Relaxed surfaces of InNi (P6/mmm)

Miller indices refer to the conventional cell with roughly a = 5.2 Å, c = 4.3 Å. A slab's termination, or an adsorbate's site, needn't be the most stable one. Unless it was free, the lattice is the bulk crystal's, which may come from another functional.

A (0001) slab (6 In and 6 Ni atoms), relaxed in RPBE with the first 6 atoms held:
12
Lattice="5.335 0 0 -2.6675 4.6203 0 0 0 20.9935" pbc="T T F"
In 0 0 5.649
Ni 2.668 0 5.993
Ni -1.334 2.31 5.993
Ni 1.334 2.31 5.993
In 2.668 1.54 8.138
In 0 3.08 8.138
In 0 0 10.441
Ni 2.668 0 10.354
Ni -1.334 2.31 10.354
Ni 1.334 2.31 10.354
In 2.668 1.54 12.647
In 0 3.08 12.647

A (0001) slab (6 In and 6 Ni atoms), relaxed in RPBE with the first 6 atoms held:
12
Lattice="5.335 0 0 -2.6675 4.6203 0 0 0 20.9935" pbc="T T F"
In 2.668 1.54 5.853
In 0 3.08 5.853
In 0 0 8.138
Ni 2.668 0 8.138
Ni -1.334 2.31 8.138
Ni 1.334 2.31 8.138
In 2.668 1.54 10.356
In 0 3.08 10.356
Ni 2.668 0 12.5
Ni -1.334 2.31 12.5
Ni 1.334 2.31 12.5
In 0 0 12.844

A (0001) slab with H added as an adsorbate (1 H, 6 In and 6 Ni atoms), relaxed in RPBE with the first 6 atoms held:
13
Lattice="5.335 0 0 -2.6675 4.6203 0 0 0 20.9935" pbc="T T F"
In 2.668 1.54 5.853
In 0 3.08 5.853
In 0 0 8.138
Ni 2.668 0 8.138
Ni -1.334 2.31 8.138
Ni 1.334 2.31 8.138
In 2.668 1.54 10.335
In 0 3.08 10.36
Ni -1.325 2.315 12.533
Ni 1.325 2.315 12.533
Ni 0 4.611 12.533
In 0 0 12.842
H 2.668 1.54 13.26
